Relaxed structures: MgMoO4

The amount of Ag in MgMoO4 was varied, by putting it in place of one Mo atom in cells of 48 and 24 atoms. In each cell the atoms and the lattice relaxed.

MgMoO4 (P2/c), relaxed in HISS:
{"group": "P2/c", "cell": {"a": 4.672, "b": 5.66, "c": 4.854, "beta": 90.2}, "sites": [["Mg", "2e", 0, 0.1797, 0.75], ["Mo", "2f", 0.5, 0.3115, 0.25], ["O", "4g", 0.2463, 0.124, 0.0998], ["O", "4g", 0.2858, 0.3935, 0.5573]]}

Ag substituting for Mo in MgMoO4 (P2/c), 12.5% Ag, spin-polarized, relaxed in r2SCAN:
{"group": "C2", "cell": {"a": 13.553, "b": 11.367, "c": 9.353, "beta": 133.28}, "sites": [["Ag", "2a", 0, 0.6982, 0], ["Mg", "4c", 0.0011, 0.463, 0.2521], ["Mg", "4c", 0.0043, 0.9591, 0.7608], ["Mg", "4c", 0.2484, 0.284, 0.9962], ["Mg", "4c", 0.2491, 0.7889, 0.4993], ["Mo", "2a", 0, 0.2207, 0], ["Mo", "2b", 0, 0.2231, 0.5], ["Mo", "2b", 0, 0.7192, 0.5], ["Mo", "4c", 0.245, 0.0327, 0.7354], ["Mo", "4c", 0.2495, 0.0313, 0.2497], ["O", "4c", 0.0734, 0.8147, 0.4431], ["O", "4c", 0.0758, 0.3153, 0.947], ["O", "4c", 0.0774, 0.3168, 0.4497], ["O", "4c", 0.0825, 0.8156, 0.9535], ["O", "4c", 0.0929, 0.0688, 0.4801], ["O", "4c", 0.0963, 0.5722, 0.4878], ["O", "4c", 0.0969, 0.5724, 0.9863], ["O", "4c", 0.0969, 0.0727, 0.989], ["O", "4c", 0.1483, 0.1781, 0.7566], ["O", "4c", 0.1534, 0.1798, 0.2618], ["O", "4c", 0.1548, 0.6804, 0.7613], ["O", "4c", 0.1706, 0.676, 0.2794], ["O", "4c", 0.1728, 0.4374, 0.8012], ["O", "4c", 0.1737, 0.9364, 0.3016], ["O", "4c", 0.1745, 0.4336, 0.304], ["O", "4c", 0.178, 0.9402, 0.8063]]}

Ag substituting for Mo in MgMoO4 (P2/c), 12.5% Ag, spin-polarized, relaxed in PBEsol:
{"group": "C2", "cell": {"a": 13.533, "b": 11.349, "c": 9.356, "beta": 133.25}, "sites": [["Ag", "2a", 0, 0.6987, 0], ["Mg", "4c", 0.0017, 0.4631, 0.2524], ["Mg", "4c", 0.0038, 0.9594, 0.7607], ["Mg", "4c", 0.2489, 0.2838, 0.9957], ["Mg", "4c", 0.2489, 0.7885, 0.4991], ["Mo", "2a", 0, 0.22, 0], ["Mo", "2b", 0, 0.2215, 0.5], ["Mo", "2b", 0, 0.7181, 0.5], ["Mo", "4c", 0.2452, 0.0332, 0.7368], ["Mo", "4c", 0.2494, 0.0324, 0.2494], ["O", "4c", 0.0723, 0.8146, 0.4415], ["O", "4c", 0.0752, 0.3152, 0.9459], ["O", "4c", 0.0771, 0.3162, 0.4492], ["O", "4c", 0.0815, 0.8161, 0.9527], ["O", "4c", 0.0927, 0.0695, 0.4805], ["O", "4c", 0.0957, 0.573, 0.4876], ["O", "4c", 0.0963, 0.0735, 0.9888], ["O", "4c", 0.0972, 0.5729, 0.9867], ["O", "4c", 0.1487, 0.177, 0.7572], ["O", "4c", 0.154, 0.1793, 0.262], ["O", "4c", 0.1557, 0.6802, 0.7616], ["O", "4c", 0.1704, 0.6755, 0.2784], ["O", "4c", 0.1728, 0.4379, 0.8014], ["O", "4c", 0.1749, 0.9366, 0.3033], ["O", "4c", 0.1755, 0.4332, 0.305], ["O", "4c", 0.1786, 0.9397, 0.8081]]}

Ag substituting for Mo in MgMoO4 (P2/c), 25% Ag, spin-polarized, relaxed in r2SCAN:
24
Lattice="-4.6244 0 -4.9552 4.6963 0 -5.0152 4.6603 -5.6593 -0.03" pbc="T T T"
Mo 2.272 -3.865 -8.708
Mg 0.063 -0.902 -8.724
O 3.564 -4.91 -8.035
O 3.383 -2.222 -7.717
O 1.323 -3.44 -7.187
O 1.173 -0.648 -7.005
Mg 4.665 -4.71 -6.298
Mo 2.375 -1.713 -6.247
O 3.577 -0.648 -5.488
O -1.083 -0.663 -5.411
O 3.428 -3.44 -5.306
O -1.266 -3.427 -5.241
O 1.367 -2.222 -4.776
O 5.794 -4.99 -4.55
O 6.011 -2.222 -4.577
O 1.187 -4.91 -4.458
Mo 2.478 -3.865 -3.785
Mg 0.027 -1.106 -3.739
O 3.581 -4.99 -2.987
O 3.363 -2.222 -2.961
O 1.32 -3.427 -2.237
O 1.136 -0.663 -2.067
Ag 2.339 -1.995 -1.261
Mg 4.71 -4.71 -1.239

Ag substituting for Mo in MgMoO4 (P2/c), 25% Ag, spin-polarized, relaxed in PBEsol:
24
Lattice="-4.616 0 -4.9447 4.7007 0 -5.0166 4.6583 -5.652 -0.036" pbc="T T T"
Mo 2.288 -3.855 -8.708
Mg 0.074 -0.907 -8.716
O 3.578 -4.907 -8.04
O 3.392 -2.229 -7.721
O 1.334 -3.422 -7.182
O 1.182 -0.652 -6.996
Mg 4.666 -4.704 -6.296
Mo 2.382 -1.728 -6.244
O 3.583 -0.652 -5.492
O -1.073 -0.658 -5.41
O 3.43 -3.422 -5.306
O -1.261 -3.42 -5.231
O 1.372 -2.229 -4.767
O 5.79 -4.984 -4.55
O 6.026 -2.219 -4.581
O 1.186 -4.907 -4.447
Mo 2.476 -3.855 -3.78
Mg 0.032 -1.103 -3.735
O 3.59 -4.984 -2.993
O 3.354 -2.219 -2.962
O 1.325 -3.42 -2.24
O 1.137 -0.658 -2.061
Ag 2.34 -1.985 -1.263
Mg 4.714 -4.704 -1.247
